Relaxed surfaces of Th6Sr6MgF30 (R-3)

Miller indices refer to the conventional cell with roughly a = 15.1 Å, c = 10.0 Å. A slab's termination, or an adsorbate's site, needn't be the most stable one. Unless it was free, the lattice is the bulk crystal's, which may come from another functional.

A (3-1-21) slab (90 F, 3 Mg, 18 Sr and 18 Th atoms), relaxed in r2SCAN+rVV10 with the first 57 atoms held:
129
Lattice="9.2398 0 0 0.8429 15.9032 0 0 0 29.2963" pbc="T T F"
F 8.45 1.732 11.952
F 2.204 0.367 12.219
F 2.592 5.202 12.18
F 5.329 10.136 12.201
Sr 4.512 13.558 12.204
F 9.127 4.271 12.32
F 7.725 15.09 12.399
F 8.798 8.446 12.507
F 6.553 3.361 12.585
F 3.849 2.43 12.725
F 4.237 7.266 12.686
Sr 2.771 9.978 12.701
F 1.954 13.4 12.704
F 7.231 5.901 12.953
Th 6.485 8.196 13.196
F 5.414 15.693 13.294
Sr 0.797 6.364 13.481
F 1.48 2.875 13.742
Sr 4.553 4.589 13.737
F 6.274 13.043 13.868
F 3.669 11.903 13.992
Th 8.295 2.802 14.19
F 1.058 11.104 14.183
F 6.288 1.462 14.432
F 1.886 8.391 14.422
F 7.279 10.038 14.356
Th 2.819 0.991 14.48
F 4.557 9.22 14.453
Mg 0 0 14.648
F 5.526 6.683 14.843
Th 7.264 14.912 14.816
F 2.803 5.865 14.94
F 8.196 7.512 14.875
F 3.794 14.442 14.864
F 9.025 4.799 15.113
Th 1.788 13.101 15.106
F 6.414 4 15.304
F 3.809 2.86 15.428
Sr 5.529 11.314 15.559
F 8.602 13.028 15.555
Sr 9.285 9.539 15.815
F 4.669 0.211 16.003
Th 3.597 7.707 16.101
F 2.852 10.003 16.343
F 8.128 2.503 16.592
Sr 7.311 5.925 16.596
F 5.846 8.637 16.61
F 6.234 13.473 16.571
F 3.53 12.542 16.711
F 1.284 7.457 16.79
F 2.358 0.813 16.898
F 0.955 11.632 16.976
Sr 5.57 2.345 17.092
F 4.753 5.768 17.095
F 7.491 10.701 17.116
F 7.879 15.536 17.078
F 1.633 14.171 17.345
F 1.488 1.22 7.548
F 4.997 0.143 7.999
F 2.045 14.36 8.015
F 3.981 11.019 8.391
F 4.7 13.75 8.412
Sr 8.519 1.864 8.508
F 0.689 10.166 8.548
Mg 6.44 7.335 8.661
Th 3.699 15.742 8.759
F 1.814 7.461 9.099
Sr 7.045 14.116 9.155
Sr 1.956 12.119 9.275
F 2.823 4.7 9.612
F 9.188 3.752 9.683
F 6.684 2.939 9.78
Th 5.465 10.259 9.843
F 7.44 0.192 9.878
F 0.899 0.904 10.032
F 3.546 1.691 9.974
Th 9.278 8.662 10.09
F 9.294 13.6 10.266
Th 3.551 6.637 10.406
F 3.607 9.069 10.464
F 6.097 12.445 10.514
F 2.798 14.353 10.473
F 5.397 15.205 10.541
F 7.675 10.283 10.622
Th 7.396 4.987 10.719
F 9.251 6.35 10.923
F 3.601 11.667 10.996
F 1.108 10.501 11.065
Sr 1.867 3.078 11.186
F 5.084 4.998 11.314
Sr 5.644 1.334 11.438
F 1.871 7.843 11.7
Th 10.047 15.301 11.755
Th 0.036 0.602 17.542
F 8.211 8.06 17.597
Sr 4.438 14.569 17.859
F 4.999 10.905 17.982
Sr 8.215 12.826 18.11
F 8.975 5.402 18.231
F 6.481 4.236 18.301
F 0.831 9.553 18.374
Th 2.687 10.916 18.577
F 2.408 5.62 18.675
F 4.686 0.698 18.755
F 7.285 1.55 18.823
F 3.986 3.458 18.782
F 6.475 6.834 18.832
Th 6.532 9.267 18.89
F 0.789 2.304 19.03
Th 0.804 7.241 19.206
F 6.536 14.212 19.323
F 9.183 14.999 19.265
F 2.643 15.712 19.418
Th 4.617 5.645 19.454
F 3.398 12.964 19.516
F 0.894 12.151 19.614
F 7.26 11.203 19.684
Sr 8.127 3.784 20.022
Sr 3.038 1.787 20.141
F 8.269 8.442 20.197
Th 6.384 0.162 20.538
Mg 3.643 8.568 20.635
F 9.394 5.737 20.748
Sr 1.564 14.039 20.788
F 5.383 2.153 20.884
F 6.101 4.884 20.906
F 8.037 1.543 21.282
F 5.085 15.761 21.298
F 8.595 14.683 21.748

A (3-1-21) slab (90 F, 3 Mg, 18 Sr and 18 Th atoms), relaxed in r2SCAN+rVV10:
129
Lattice="9.2398 0 0 0.8429 15.9032 0 0 0 28.9017" pbc="T T F"
F 8.52 7.84 7.733
F 6.109 6.054 7.811
Sr 2.835 9.978 8.229
F 8.246 15.111 8.192
Mg 0.89 15.665 8.199
F 6.753 3.221 8.263
F 0.342 4.135 8.254
F 1.465 13.753 8.346
F 3.263 2.622 8.422
Th 6.484 8.052 8.614
F 5.343 15.839 8.917
Sr 0.792 6.3 9.045
Sr 4.767 4.366 9.096
F 6.259 13.01 9.376
F 3.532 11.878 9.502
F 1 11.075 9.581
Th 8.423 2.821 9.677
F 7.267 9.915 9.703
F 1.853 8.392 9.765
F 4.616 9.189 9.784
Th 2.702 1.071 9.94
Th 7.119 14.909 10.136
F 6.606 1.34 10.198
F 2.926 5.837 10.182
F 5.516 6.686 10.224
F 8.163 7.441 10.297
Th 1.765 13.104 10.486
F 3.522 14.615 10.505
F 8.987 4.85 10.696
F 6.432 4.022 10.829
F 8.659 13.171 10.842
F 3.886 2.794 10.917
Sr 5.52 11.313 10.937
Sr 9.28 9.515 11.278
F 4.687 0.177 11.514
Th 3.595 7.647 11.566
F 2.861 9.958 11.705
F 5.838 8.611 12.008
F 6.238 13.475 11.974
F 8.111 2.466 12.053
Sr 7.297 5.909 12.133
F 1.26 7.429 12.132
F 3.484 12.554 12.126
F 2.325 0.729 12.291
F 0.952 11.645 12.317
F 8.065 15.481 12.305
F 4.812 5.774 12.52
F 7.494 10.723 12.464
Sr 5.604 2.311 12.553
F 1.488 14.24 12.595
Th 0.061 0.633 12.9
F 8.204 8.048 13.114
Sr 4.45 14.637 13.278
F 5.118 11.132 13.442
Sr 8.228 12.919 13.462
F 9.076 5.375 13.749
F 6.463 4.251 13.883
F 3.865 3.474 14.021
Th 2.725 11.052 13.972
F 0.801 2.377 14.222
F 0.694 9.727 14.16
F 4.699 0.763 14.287
F 7.352 1.516 14.276
Th 6.431 9.284 14.281
Mg 3.642 8.271 14.451
Th 0.853 7.257 14.621
F 9.172 15.025 14.626
F 2.584 15.778 14.614
F 6.59 6.814 14.742
F 6.483 14.165 14.68
Th 4.558 5.489 14.93
F 3.419 13.067 14.881
F 0.821 12.29 15.019
F 7.447 11.166 15.152
Sr 8.295 3.622 15.44
F 2.166 5.409 15.46
Sr 2.834 1.904 15.624
F 8.319 8.494 15.788
Th 6.38 0.005 16.002
F 5.796 2.301 16.307
Sr 1.679 14.23 16.349
F 9.029 5.818 16.437
F 2.472 10.767 16.382
F 8.459 1.061 16.597
F 6.332 4.896 16.585
F 4.958 15.812 16.611
F 3.799 3.987 16.776
F 6.024 9.113 16.77
Sr 9.226 10.632 16.768
F 8.412 14.075 16.848
F 1.046 3.067 16.928
F 1.445 7.93 16.894
F 4.422 6.583 17.196
Th 3.688 8.894 17.336
F 1.754 0.461 17.387
Sr 7.244 7.026 17.623
Sr 1.763 5.228 17.965
F 3.398 13.747 17.985
F 7.864 3.37 18.06
F 0.851 12.519 18.073
F 7.536 11.691 18.206
F 3.761 1.926 18.397
Th 5.519 3.437 18.416
F 8.36 9.1 18.605
F 1.768 9.855 18.677
F 4.357 10.704 18.719
F 9.917 15.201 18.703
Th 0.164 1.632 18.765
Th 4.582 15.47 18.962
F 2.667 7.352 19.117
F 5.43 8.149 19.136
F 9.256 6.627 19.199
Th 8.101 13.72 19.225
F 6.283 5.466 19.321
F 3.752 4.663 19.399
F 1.025 3.531 19.526
Sr 2.517 12.175 19.806
Sr 6.491 10.241 19.856
F 1.94 0.703 19.984
Th 0.8 8.489 20.288
F 4.021 13.919 20.48
F 5.819 2.788 20.556
F 6.941 12.407 20.648
F 9.77 13.32 20.639
Mg 6.393 0.876 20.703
F 8.277 1.43 20.71
Sr 4.448 6.563 20.673
F 1.175 10.487 21.091
F 8.003 8.701 21.169

A (10-10) slab (90 F, 3 Mg, 18 Sr and 18 Th atoms), relaxed in r2SCAN+rVV10 with the first 49 atoms held:
129
Lattice="10.0473 0 0 0 14.9154 0 0 0 28.5669" pbc="T T F"
Th 8.283 0.613 11.945
F 10.008 2.318 11.934
F 2.507 0.544 12.116
F 0.842 6.914 12.145
F 3.388 5.14 12.327
Th 5.113 6.845 12.316
F 7.425 6.805 12.479
F 4.076 13.075 12.468
Th 1.764 13.197 12.584
F 7.54 13.31 12.729
Sr 8.379 4.501 12.907
F 0.891 4.496 12.955
F 5.904 4.619 13.114
F 3.31 8.334 13.16
F 2.458 10.856 13.207
Sr 5.018 10.9 13.188
F 7.492 10.78 13.393
F 10.008 11.722 13.451
Th 1.764 2.331 13.645
F 4.076 2.493 13.598
F 7.54 2.149 13.67
Sr 8.367 8.516 14.003
F 5.807 8.555 14.031
F 0.794 8.754 14.004
Mg 0 0 14.283
F 4.241 6.36 14.535
F 9.253 6.161 14.563
Sr 1.681 6.399 14.564
Th 8.283 12.584 14.922
F 2.507 12.766 14.897
F 5.971 12.423 14.969
F 0.039 3.194 15.116
F 2.555 4.135 15.173
Sr 5.03 4.015 15.379
F 7.59 4.059 15.36
F 6.737 6.582 15.407
F 4.143 10.296 15.453
F 9.156 10.42 15.612
Sr 1.668 10.414 15.66
F 2.507 1.606 15.838
Th 8.283 1.719 15.983
F 5.971 1.84 16.099
F 2.622 8.11 16.088
F 6.659 9.775 16.239
Th 4.934 8.071 16.251
F 9.205 8.001 16.421
F 7.54 14.372 16.451
F 0.039 12.598 16.633
Th 1.764 14.303 16.622
F 8.423 1.535 7.243
F 5.987 8.088 7.794
F 6.315 13.726 8.003
Th 8.422 14.408 8.147
F 7.527 5.623 8.197
F 0.77 14.341 8.191
Mg 2.318 7.906 8.43
Th 5.383 6.001 8.599
F 4.04 11.439 8.653
Sr 1.6 11.937 8.668
F 5.906 3.668 8.818
Sr 8.354 3.413 8.89
F 1.02 6.52 8.937
F 9.252 12.282 8.853
F 0.871 3.428 9.19
F 3.467 4.743 9.343
F 1.297 9.394 9.385
Th 5.255 9.571 9.416
F 7.424 9.992 9.414
F 4.087 1.086 9.736
F 9.332 1.138 9.693
Sr 1.729 1.07 9.802
F 2.59 13.533 10.198
Sr 5.069 13.819 10.204
F 7.631 13.724 10.283
Th 1.589 5.14 10.638
F 9.335 4.959 10.699
F 5.748 5.21 10.749
F 5.88 11.559 10.862
F 3.508 10.25 10.968
F 0.938 11.414 11.014
F 7.51 2.854 11.149
Sr 8.377 11.478 11.085
F 0.089 14.021 11.075
Sr 5.025 2.818 11.204
F 2.485 2.982 11.282
F 5.758 9.058 11.644
Th 1.607 9.131 11.722
F 5.978 0.593 11.798
F 9.36 9.291 11.807
F 0.688 5.625 16.76
Th 8.441 5.784 16.844
F 4.069 14.322 16.768
F 4.29 5.857 16.923
F 7.563 11.934 17.284
F 2.538 12.062 17.418
Sr 5.022 12.098 17.363
F 9.959 0.895 17.492
Sr 1.67 3.438 17.482
F 9.109 3.501 17.553
F 6.54 4.665 17.599
F 4.167 3.356 17.704
F 4.299 9.705 17.818
Th 8.458 9.776 17.929
F 0.712 9.956 17.868
F 2.417 1.191 18.284
Sr 4.978 1.097 18.363
F 7.457 1.382 18.369
F 5.961 13.83 18.83
Sr 8.318 13.845 18.765
F 0.716 13.778 18.874
F 2.623 4.923 19.152
Th 4.792 5.344 19.151
F 8.75 5.521 19.182
F 6.58 10.173 19.223
F 9.177 11.487 19.377
F 9.028 8.395 19.63
F 0.795 2.633 19.714
F 4.141 11.247 19.749
Sr 1.693 11.502 19.677
Sr 8.448 2.979 19.899
F 6.007 3.476 19.914
Th 4.665 8.915 19.968
Mg 7.73 7.009 20.137
Th 1.625 0.507 20.42
F 9.277 0.575 20.376
F 2.521 9.292 20.37
F 3.733 1.19 20.564
F 4.061 6.827 20.773
F 1.625 13.38 21.324

A (21-31) slab (90 F, 3 Mg, 18 Sr and 18 Th atoms), relaxed in r2SCAN+rVV10 with the first 43 atoms held:
129
Lattice="9.2398 0 0 -0.8429 15.9032 0 0 0 28.2675" pbc="T T F"
F 2.632 1.61 12.201
Th 1.854 6.442 12.32
F 1.043 11.39 12.429
F 3.394 13.458 12.469
F 4.279 6.773 12.632
Sr 8.442 9.593 12.599
F -0.027 4.848 12.689
F 2.009 8.896 12.688
F 0.153 0.002 12.802
F 6.648 7.864 12.833
Th 5.642 12.515 12.954
F 7.552 2.375 13.15
F 3.714 10.9 13.098
Th 2.779 15.681 13.219
F 2.584 4.559 13.458
F 7.956 12.946 13.547
F 1.027 14.025 13.549
Sr 0.871 2.7 13.56
F 0.112 7.459 13.683
F 6.436 10.522 13.83
Sr 7.352 5.816 14.054
Mg 5.598 15.265 14.134
Sr 4.687 8.811 14.213
F 5.602 4.105 14.437
F 2.687 7.169 14.585
F 1.772 0.602 14.718
F 4.083 1.681 14.72
Sr 1.928 11.927 14.708
F 0.215 10.068 14.81
Th 8.417 14.849 15.049
F 4.486 12.252 15.118
F 8.325 3.727 15.169
Th 6.396 2.112 15.313
F 5.391 6.763 15.434
F 2.646 14.625 15.465
F 0.79 5.731 15.58
F 7.759 7.854 15.635
F 2.826 9.779 15.579
Sr 3.596 5.034 15.668
F 8.645 1.169 15.799
F 1.756 3.237 15.838
Th 0.945 8.185 15.947
F 0.167 13.017 16.066
F 7.028 0.119 6.765
F 0.058 15.799 7.76
F 8.053 9.623 7.895
F 7.309 3.338 7.955
Th 7.419 14.667 8.013
Sr 5.666 1.782 8.102
Mg 3.249 8.6 8.153
F 5.627 13.189 8.294
F 0.547 5.913 8.448
F 3.882 0.147 8.584
F 1.185 3.301 8.741
F 5.195 8.395 8.721
F 3.755 3.006 8.935
Th 2.758 5.093 8.862
F 4.983 5.599 8.868
F 3.863 10.504 8.85
Th 0.08 8.136 8.965
F 8.201 12.787 9.045
Sr 6.343 10.845 9.173
F 7.466 6.569 9.291
F 5.788 15.734 9.306
Sr 1.97 1.197 9.697
Sr 3.755 14.11 9.776
Sr 8.252 4.181 9.886
F 1.949 12.428 10.051
F 8.307 15.407 10.113
F 6.545 2.339 10.391
F 7.237 8.884 10.396
F 0.36 9.984 10.431
Th 5.526 7.079 10.639
F 1.308 4.888 10.668
F 4.656 11.937 10.781
Th 2.674 10.399 10.904
F 1.714 15.025 11.026
F -0.008 2.121 11.094
F 6.367 14.002 11.15
F 4.963 0.155 11.242
F 0.012 7.355 11.16
Sr -0.081 13.316 11.327
F 4.696 9.224 11.378
F 7.313 11.505 11.418
Th 7.369 0.583 11.616
F 6.674 5.356 11.59
F 5.365 9.271 16.677
Th 4.67 14.044 16.651
F 4.726 3.122 16.849
Sr 2.88 1.311 16.941
F 7.343 5.403 16.889
F 7.076 14.472 17.025
F 5.672 0.625 17.118
F 2.787 7.272 17.107
F 2.807 12.506 17.174
F 0.243 15.505 17.242
Th 0.125 4.228 17.364
F 7.382 2.69 17.487
Th 6.512 7.548 17.629
F 1.491 9.739 17.6
F 2.439 4.643 17.837
F 4.802 5.744 17.871
F 5.494 12.288 17.877
F 0.85 2.199 18.217
F 2.889 15.123 18.154
Sr 3.786 10.446 18.381
Sr 8.284 0.517 18.492
Sr 0.829 13.43 18.571
F 4.573 8.058 18.976
F 5.408 14.796 18.962
Sr 5.695 3.782 19.095
F 3.838 1.84 19.223
Th 2.719 6.491 19.302
F 8.284 11.621 19.333
F 8.176 4.123 19.417
F 7.056 9.028 19.4
Th 0.041 9.534 19.406
F 6.843 6.232 19.547
F 1.614 11.327 19.526
F 8.157 14.48 19.683
F 2.252 8.714 19.82
F 6.412 1.438 19.974
Mg 8.79 6.027 20.114
Sr 6.372 12.845 20.165
F 4.73 11.289 20.312
Th 3.776 15.863 20.254
F 3.986 5.004 20.373
F 1.898 14.731 20.507
F 5.011 14.508 21.502

A (4-3-11) slab (120 F, 4 Mg, 24 Sr and 24 Th atoms), relaxed in r2SCAN+rVV10:
172
Lattice="10.9098 0 0 4.0272 17.5271 0 0 0 28.9652" pbc="T T F"
Mg 3.651 7.373 7.872
F 10.517 0.383 8.126
F 4.583 11.801 8.078
F 5.764 4.466 8.204
F 3.016 5.457 8.19
F 9.557 7.233 8.188
F 7.278 8.539 8.262
Th 7.26 6.182 8.426
F 3.876 2.509 8.613
F 8.922 4.718 8.562
F 13.157 15.17 8.625
Sr 1.63 1.499 8.694
F 12.595 7.582 8.725
Th 11.12 14.01 8.812
Th 5.475 9.934 8.92
F 8.999 14.483 8.901
F 7.595 10.932 8.958
F 10.135 11.971 8.974
F 7.803 1.181 9.118
F 7.2 17.244 9.138
Sr 11.139 5.653 9.154
Sr 5.484 0.787 9.339
Sr 9.481 9.315 9.517
F 12.71 12.656 9.657
Sr 4.115 13.613 9.708
F 4.535 16.049 9.744
F 1.727 3.699 9.769
F 6.478 14.444 9.799
F 10.958 16.186 9.755
F 10.569 2.161 10.035
Th 4.193 4.518 9.974
Th 13.385 17.336 9.994
F 8.157 7.187 10.335
F 11.792 9.965 10.252
F 5.667 11.875 10.518
F 3.815 10.196 10.58
Sr 8.009 12.745 10.578
F 10.979 7.491 10.83
F 5.337 2.684 10.851
F 2.458 5.995 10.903
Th 2.375 8.338 10.857
F 6.475 9.314 10.94
F 10.449 13.663 11.024
F 2.599 1.417 11.067
Th 6.523 16.309 11.223
F 10.519 4.752 11.323
F 13.034 15.185 11.272
F 8.803 17.352 11.385
F 9.31 10.798 11.465
F 7.638 0.29 11.819
Sr 11.748 11.75 11.92
Th 0.775 2.842 12.045
Th 6.401 7.163 11.966
F 3.145 12.739 11.985
F 5.135 14.408 11.97
F 8.094 14.806 11.987
F 3.059 3.742 12.09
F 4.956 5.326 12.104
F 4.167 7.91 12.389
Sr 10.374 15.731 12.431
F 8.609 8.279 12.498
Mg 0.027 0.012 12.56
F 2.473 9.995 12.694
Sr 4.851 11.078 12.753
F 7.198 11.8 12.848
F 7.847 5.666 12.92
Sr 10.209 6.48 13.038
Sr 4.546 1.835 13.07
F 12.565 7.488 13.073
F 10.903 9.599 13.212
F 11.901 13.886 13.331
Th 14.182 14.709 13.412
F 6.931 2.701 13.541
F 6.294 9.171 13.49
F 7.275 17.135 13.453
F 9.817 3.129 13.635
F 9.907 12.266 13.58
F 11.852 4.721 13.676
Th 8.593 10.237 13.809
F 2.115 2.227 13.93
Sr 3.223 5.695 13.902
F 6.182 0.158 14.017
Th 8.519 1.079 14.001
F 5.637 6.58 14.272
F 4.518 12.959 14.32
F 12.464 16.208 14.383
F 12.669 11.67 14.582
F 9.705 14.918 14.645
F 4.559 3.77 14.694
F 4.014 10.192 14.948
F 8.081 8.124 15.035
Th 12.586 9.271 14.964
Sr 6.973 4.655 15.063
Th 1.603 0.114 15.157
F 9.254 5.629 15.289
F 11.289 7.221 15.331
F 3.265 7.65 15.424
F 4.316 15.612 15.386
F 3.902 1.179 15.475
F 6.948 10.743 15.512
Th 10.951 13.169 15.553
F 13.231 13.992 15.634
F 10.202 0.751 15.754
F 8.54 2.863 15.893
Sr 10.897 3.87 15.927
Sr 5.65 8.516 15.895
F 2.349 4.684 16.045
F 7.025 16.078 16.118
Sr 9.373 16.799 16.212
F 7.722 0.355 16.271
Mg 10.168 10.339 16.405
F 1.587 2.071 16.468
Sr 3.849 12.146 16.534
F 6.029 2.44 16.577
F 5.24 5.025 16.861
F 7.137 6.608 16.875
Th 9.421 7.508 16.92
Th 3.795 3.187 16.999
F 6.129 13.072 16.978
F 9.088 13.469 16.995
F 11.078 15.138 16.98
Sr 13.385 16.127 17.045
F 2.558 10.06 17.147
F 4.913 17.08 17.501
F 10.587 5.598 17.642
F 5.42 10.526 17.58
Th 7.701 11.568 17.743
F 12.099 12.692 17.693
F 7.597 8.933 17.899
F 3.774 14.215 17.941
F 3.721 1.036 18.026
Th 7.821 2.013 18.108
F 10.127 2.859 18.136
F 7.738 4.355 18.062
F 4.859 7.666 18.114
F 6.381 0.154 18.385
Sr 6.214 15.132 18.387
F 8.556 16.002 18.447
F 2.039 3.164 18.631
F 9.314 0.385 18.713
F 10.537 8.189 18.93
Th 6.003 5.832 18.991
Th 11.747 10.542 18.971
F 8.469 6.651 19.196
F 3.265 11.691 19.21
F 9.688 11.828 19.221
F 7.745 13.433 19.166
Sr 10.108 14.265 19.257
F 12.423 15.221 19.309
Sr 0.715 1.036 19.448
Sr 4.712 9.563 19.627
Sr 9.966 4.697 19.811
F 2.392 9.169 19.848
F 7.023 10.634 19.827
Th 4.721 0.416 20.046
F 4.088 15.906 19.991
F 6.628 16.945 20.007
F 5.224 13.394 20.064
F 8.511 2.768 20.24
Th 14.013 13.867 20.153
Sr 8.566 8.851 20.271
F 11.975 12.707 20.34
F 12.184 5.633 20.403
F 6.32 7.841 20.352
Th 2.936 4.168 20.539
F 2.918 1.811 20.703
F 11.548 3.118 20.777
F 7.18 4.893 20.775
F 4.432 5.885 20.761
F 10.588 9.967 20.839
F 9.64 16.076 20.887
Mg 6.545 2.977 21.093

A (13-41) slab (120 F, 4 Mg, 24 Sr and 24 Th atoms), relaxed in r2SCAN+rVV10 with the first 65 atoms held:
172
Lattice="10.9098 0 0 4.0272 17.5271 0 0 0 29.1687" pbc="T T F"
F 1.691 4.475 12.101
F 7.837 9.78 12.053
F 11.103 12.71 12.081
F 10.19 16.564 12.19
F 7.071 13.936 12.276
Sr 4.644 0.906 12.806
Th 3.979 4.878 12.826
Sr 10.258 10.392 12.829
Th 7.166 7.592 12.881
Th 3.154 9.074 12.9
Sr 6.25 11.617 12.868
Sr 13.428 13.087 12.926
Th 5.614 15.63 12.894
Th 12.512 17.112 12.913
Th 0.762 2.299 12.968
Sr 11.006 6.271 12.989
Sr 9.42 14.313 12.966
F 12.607 10.768 13.518
F 9.488 8.141 13.604
F 3.05 2.702 13.693
F 8.575 11.994 13.713
F 11.841 14.924 13.741
F 6.974 1.12 13.77
F 10.382 4.024 13.823
F 7.886 16.166 13.843
F 1.831 0.347 13.934
F 4.893 13.448 13.861
F 14.304 15.678 13.869
F 9.854 1.217 14.157
F 12.4 7.995 14.368
F 4.429 10.515 14.38
F 2.205 5.064 14.559
Mg 4.741 7.177 14.584
F 7.277 9.29 14.61
F 5.053 3.839 14.789
F 7.991 6.359 14.8
F 10.537 13.137 15.012
F 7.651 14.007 15.234
F 4.589 0.906 15.307
F 10.01 10.33 15.346
F 5.623 15.715 15.326
F 10.115 16.203 15.299
F 13.418 13.234 15.399
F 12.578 16.957 15.428
F 0.907 2.36 15.456
F 6.432 11.652 15.476
F 10.904 6.213 15.564
F 7.785 3.586 15.65
Sr 0.062 0.041 16.203
Sr 6.964 1.267 16.242
Sr 9.385 8.083 16.18
Th 8.72 12.055 16.201
Sr 3.232 2.737 16.301
Sr 10.134 3.962 16.34
Th 6.328 5.279 16.268
Th 2.316 6.761 16.288
Th 5.504 9.475 16.342
Th 11.907 14.769 16.255
Th 7.895 16.251 16.275
Sr 4.838 13.448 16.363
F 2.411 0.418 16.893
F 14.229 15.318 16.979
F 9.289 1.644 17.087
F 1.645 4.573 17.115
F 7.791 9.879 17.068
Mg 9.91 11.166 7.081
F 10.609 7.197 8.118
F 8.067 8.198 8.147
F 2.371 9.751 8.238
F 5.064 16.374 8.392
F 7.144 1.615 8.561
F 0.686 1.908 8.615
F 10.029 4.057 8.59
F 4.268 13.48 8.575
F 8.131 16.747 8.555
F 12.928 17.139 8.613
F 3.264 2.578 8.695
F 11.801 14.666 8.743
F 6.289 5.478 8.828
F 2.425 6.783 8.893
F 5.617 9.404 8.854
Sr 8.707 6.021 9.403
Th 11.798 8.522 9.423
Sr 4.01 11.197 9.434
Th 2.471 0.47 9.463
Th 9.314 1.926 9.5
Sr 1.491 4.389 9.519
Th 7.862 9.901 9.526
Th 14.144 15.258 9.451
Sr 5.595 3.244 9.592
Th 10.847 12.602 9.643
Sr 10.388 16.706 9.563
Sr 4.76 7.148 9.69
F 7.955 3.628 10.211
F 13.144 12.907 10.168
F 4.824 0.991 10.319
F 3.822 4.81 10.346
F 6.304 11.455 10.38
F 9.66 14.409 10.436
F 11.115 6.284 10.487
F 7.114 7.756 10.463
F 9.644 8.642 10.494
F 3.18 9.013 10.5
F 11.824 10.656 10.592
F 9.11 11.561 10.822
F 7.653 0.823 10.995
F 10.648 3.314 11.01
Mg 10.91 0.016 11.21
F 2.54 2.121 11.236
F 12.416 15.352 11.193
F 4.268 14.169 11.386
F 7.258 16.721 11.393
F 5.795 5.945 11.667
F 2.998 6.836 11.841
F 11.853 8.504 11.925
F 5.373 9.029 11.948
F 3.875 11.271 11.919
F 5.307 3.165 12.041
F 8.698 6.118 11.963
F 4.185 11.189 17.143
F 11.671 8.218 17.233
F 5.608 3.084 17.26
F 4.126 5.343 17.309
F 8.539 5.862 17.263
F 6.458 7.495 17.393
F 3.663 8.423 17.508
F 6.23 15.108 17.735
F 5.272 0.243 17.762
Mg 9.465 14.34 17.948
F 6.974 12.206 17.971
F 12.07 16.506 18.132
F 9.734 11.047 18.169
F 12.744 13.535 18.182
F 11.304 2.753 18.308
F 8.686 3.684 18.549
F 6.341 5.301 18.743
F 10.752 5.671 18.688
F 2.34 6.593 18.73
F 9.238 8.054 18.716
F 14.84 17.516 18.712
F 3.154 2.869 18.819
F 5.659 9.534 18.851
F 4.649 13.37 18.867
F 12.436 10.726 18.963
F 7.292 1.478 19.112
Sr 4.709 7.207 19.434
Th 9.577 1.715 19.484
Th 1.637 4.447 19.623
Sr 7.973 10.045 19.644
Sr 3.887 11.121 19.586
Sr 14.014 15.197 19.598
Sr 5.474 3.112 19.717
Th 8.583 5.847 19.722
Th 11.08 12.447 19.652
Th 7.008 13.92 19.702
Th 10.153 16.545 19.689
Sr 11.686 8.36 19.773
F 7.03 7.479 20.329
F 3.185 8.863 20.345
F 3.86 4.903 20.353
F 6.196 11.8 20.495
F 8.777 12.416 20.524
F 11.558 14.828 20.534
F 5.14 0.851 20.565
F 10.361 10.296 20.58
F 13.232 12.74 20.624
F 5.378 15.203 20.588
F 12.961 17.398 20.645
F 7.377 4.29 20.877
F 8.448 15.438 20.904
F 12.302 6.095 21.027
F 9.794 7.095 21.057

A (02-21) slab (60 F, 2 Mg, 12 Sr and 12 Th atoms), relaxed in r2SCAN+rVV10 with the first 32 atoms held:
86
Lattice="10.9098 0 0 -0.7138 10.8864 0 0 0 27.0321" pbc="T T F"
F 9.289 6.07 11.641
F 1.831 2.661 11.688
F 4.589 4.143 11.673
Sr 6.964 5.146 11.681
F 2.537 10.787 11.849
Th 8.485 1.431 12.022
F 6.163 0.557 12.265
Th 9.433 8.406 12.499
F 7.146 7.583 12.608
F 2.411 5.438 12.71
Sr 0.062 4.658 12.806
F 7.66 10.086 12.964
F 8.551 3.713 13.09
F 3.859 1.947 13.243
F 5.143 6.146 13.262
Th 1.587 0.868 13.392
F 10.277 1.793 13.706
F 6.088 3.316 13.744
F 4.927 9.018 13.661
F -0.186 6.977 13.789
Th 3.868 4.241 14.058
F 1.596 3.161 14.207
F -0.402 9.849 14.188
F 7.813 1.396 14.361
F 7.991 5.91 14.486
Sr 5.393 0.45 14.644
F 2.33 10.557 14.74
F 8.505 8.412 14.842
Th 6.217 7.589 14.951
F 10.202 4.552 15.185
Th 7.88 3.677 15.429
F 2.204 5.209 15.602
F 6.416 6.402 6.003
F 8.605 7.55 7.707
F 10.6 1.024 7.865
Th 6.492 6.748 8.072
F 10.6 4.061 8.242
F 4.534 5.727 8.232
F -0.155 8.923 8.412
F 6.314 8.918 8.589
Th 8.771 10.11 8.837
F 1.794 7.262 8.968
F 2.528 0.832 9.155
Sr 10.279 6.328 9.178
F 7.804 5.345 9.271
F 2.957 3.384 9.413
Th 0.742 2.492 9.484
F 3.929 10.309 9.775
Th 1.68 9.424 10.018
F 7.641 0.038 10.148
F 8.308 8.132 10.226
Sr 3.167 5.725 10.319
F 5.645 6.76 10.339
F 0.887 4.862 10.428
Sr 4.492 1.783 10.707
F 6.918 2.777 10.871
F 9.914 3.186 11.023
F 0.319 7.653 11.048
Mg 0.029 0.011 11.075
F 3.249 8.085 11.109
Sr 5.505 9.132 11.25
F 6.389 9.873 15.74
F 0.914 1.019 15.83
F 3.744 2.59 15.759
Sr 8.741 10.806 15.903
Sr 10.155 6.99 16.191
F 1.622 7.902 16.154
F 6.402 1.976 16.34
F 4.514 8.347 16.47
F 9.429 2.404 16.569
Sr 0.902 3.343 16.705
F 4.636 0.256 17.005
F 10.292 9.277 17.033
F 8.468 5.287 17.072
F 7.07 7.488 17.101
Sr 1.598 10.215 17.052
Th 3.118 6.586 17.244
F 0.826 5.753 17.644
Th 4.778 2.647 17.88
F 3.039 4.263 17.945
Mg 6.539 5.557 17.888
F 2.595 1.691 18.047
F 7.692 10.663 17.988
Sr 5.62 9.796 18.194
F 2.949 8.592 18.446
F 5.635 1.139 19.264
